Relaxed structures: Pm-3m PrCd(100) on Fd-3m NdPt2(100)

2 cells of PrCd(100) on 1 of NdPt2(100), with [01-1] along [011]; the film is strained by +0.5% and +0.5% in the plane and −1.0% along its normal. The learned potential PET-MAD placed the film on the substrate, for up to three pairs of terminations. DFT then relaxed up to 6 Å on each side of the interface, with the rest of the substrate held and the rest of the film rigid, and the same atoms of each slab alone.

The interface (6 Cd, 6 Nd, 6 Pr and 12 Pt atoms), relaxed in r2SCAN+rVV10:
30
Lattice="5.473 0 0 0 5.473 0 0 0 35.84" pbc="T T F"
Pt 4.433 5.462 6.841
Nd 0.176 2.744 7.142
Pt 2.665 1.347 8.396
Pt 2.649 4.12 8.388
Nd 0.072 0.005 9.35
Pt 1.345 2.734 10.335
Pt 4.096 2.741 10.307
Nd 2.773 5.471 11.295
Pt 0 1.368 12.307
Pt 0 4.105 12.307
Nd 2.707 2.734 13.253
Pt 1.38 5.471 14.207
Pt 4.091 5.472 14.221
Nd 5.431 2.733 15.136
Pt 2.705 1.37 16.226
Pt 2.706 4.093 16.224
Nd 0.194 5.468 16.929
Pt 4.261 2.731 17.998
Pr 1.408 2.729 18.997
Pr 3.577 5.466 19.212
Cd 4.134 2.727 21.032
Cd 0.917 5.462 21.008
Pr 1.237 2.724 22.974
Pr 3.844 5.461 23.023
Cd 3.898 2.725 24.883
Cd 1.162 5.461 24.883
Pr 1.16 2.713 26.871
Pr 3.896 5.449 26.871
Cd 3.899 2.713 28.727
Cd 1.162 5.45 28.727

The slab of Fd-3m NdPt2(100) alone (6 Nd and 12 Pt atoms), relaxed in r2SCAN+rVV10:
18
Lattice="5.473 0 0 0 5.473 0 0 0 24" pbc="T T F"
Pt 4.433 5.462 6.542
Nd 0.176 2.744 6.844
Pt 2.665 1.347 8.097
Pt 2.649 4.12 8.089
Nd 0.072 0.005 9.052
Pt 1.345 2.734 10.037
Pt 4.096 2.741 10.009
Nd 2.773 5.471 10.996
Pt 0 1.368 12.008
Pt 0 4.105 12.008
Nd 2.781 2.735 12.913
Pt 1.399 0 13.903
Pt 4.13 0 13.979
Nd 0.109 2.737 14.816
Pt 2.673 1.408 15.818
Pt 2.673 4.067 15.819
Nd 0.093 0 16.882
Pt 4.462 2.737 17.32

The strained slab of Pm-3m PrCd(100) alone (6 Cd and 6 Pr atoms), relaxed in r2SCAN+rVV10:
12
Lattice="5.473 0 0 0 5.473 0 0 0 23.04" pbc="T T F"
Pr 1.188 2.716 6.928
Pr 3.925 5.452 6.928
Cd 3.924 2.716 8.661
Cd 1.188 5.453 8.661
Pr 1.188 2.716 10.588
Pr 3.924 5.453 10.588
Cd 3.924 2.718 12.496
Cd 1.188 5.454 12.496
Pr 1.186 2.706 14.483
Pr 3.923 5.443 14.483
Cd 3.925 2.706 16.339
Cd 1.188 5.443 16.339

The interface (6 Cd, 6 Nd, 6 Pr and 12 Pt atoms), relaxed in r2SCAN+rVV10:
30
Lattice="5.473 0 0 0 5.473 0 0 0 35.84" pbc="T T F"
Nd 2.73 2.743 6.689
Pt 1.317 0.005 7.651
Pt 4.157 5.471 7.659
Nd 5.467 2.739 8.619
Pt 2.729 4.093 9.55
Pt 2.735 1.382 9.552
Nd 0.002 0.006 10.578
Pt 1.373 2.737 11.549
Pt 4.111 2.737 11.538
Nd 2.741 5.471 12.513
Pt 5.468 1.364 13.448
Pt 5.469 4.11 13.453
Nd 2.743 2.731 14.451
Pt 1.366 0.007 15.362
Pt 4.153 0.009 15.405
Nd 0.001 2.748 16.439
Pt 2.729 1.356 17.269
Pt 2.733 4.122 17.258
Pr 5.465 0.008 18.664
Pr 2.724 2.751 19.702
Cd 5.459 2.718 21.272
Cd 2.72 0.018 21.384
Pr 5.457 0.001 23.074
Pr 2.713 2.743 23.327
Cd 2.711 0.003 25.093
Cd 5.447 2.739 25.093
Pr 2.709 2.727 27.081
Pr 5.446 5.464 27.081
Cd 5.448 2.728 28.937
Cd 2.711 5.464 28.937

The slab of Fd-3m NdPt2(100) alone (6 Nd and 12 Pt atoms), relaxed in r2SCAN+rVV10:
18
Lattice="5.473 0 0 0 5.473 0 0 0 24" pbc="T T F"
Nd 2.73 2.743 6.714
Pt 1.317 0.005 7.676
Pt 4.157 5.471 7.684
Nd 5.467 2.739 8.645
Pt 2.735 1.382 9.577
Pt 2.729 4.093 9.575
Nd 0.002 0.006 10.604
Pt 1.373 2.737 11.574
Pt 4.111 2.737 11.563
Nd 2.738 0 12.499
Pt 5.472 1.36 13.478
Pt 0 4.115 13.477
Nd 2.737 2.738 14.485
Pt 1.377 0.001 15.351
Pt 4.099 0 15.354
Nd 0 2.742 16.658
Pt 2.737 1.423 17.156
Pt 2.736 4.057 17.159

The interface (6 Cd, 6 Nd, 6 Pr and 12 Pt atoms), relaxed in r2SCAN+rVV10:
30
Lattice="5.473 0 0 0 5.473 0 0 0 35.84" pbc="T T F"
Pt 4.433 5.462 7.034
Nd 0.176 2.744 7.335
Pt 2.665 1.347 8.589
Pt 2.649 4.12 8.581
Nd 0.072 0.005 9.543
Pt 1.345 2.734 10.528
Pt 4.096 2.741 10.5
Nd 2.773 5.471 11.488
Pt 0 1.368 12.5
Pt 0 4.105 12.5
Nd 2.743 2.734 13.441
Pt 1.368 5.472 14.412
Pt 4.095 5.472 14.415
Nd 0.028 2.734 15.306
Pt 2.717 1.376 16.345
Pt 2.716 4.089 16.341
Nd 0.087 5.47 17.258
Pt 4.256 2.734 18.123
Cd 1.407 2.729 18.676
Cd 3.003 5.46 19.01
Pr 3.692 2.719 20.925
Pr 0.627 5.454 21.039
Cd 0.87 2.717 22.921
Cd 3.384 5.454 22.901
Pr 3.482 2.717 24.769
Pr 0.745 5.454 24.769
Cd 0.745 2.716 26.809
Cd 3.482 5.452 26.809
Pr 3.481 2.71 28.585
Pr 0.745 5.446 28.585

The strained slab of Pm-3m PrCd(100) alone (6 Cd and 6 Pr atoms), relaxed in r2SCAN+rVV10:
12
Lattice="5.473 0 0 0 5.473 0 0 0 23.04" pbc="T T F"
Cd 0.773 2.706 6.784
Cd 3.51 5.443 6.784
Pr 3.509 2.706 8.616
Pr 0.772 5.442 8.616
Cd 0.772 2.709 10.61
Cd 3.509 5.446 10.61
Pr 3.508 2.709 12.514
Pr 0.771 5.445 12.514
Cd 0.772 2.708 14.555
Cd 3.508 5.444 14.555
Pr 3.508 2.701 16.33
Pr 0.771 5.438 16.33
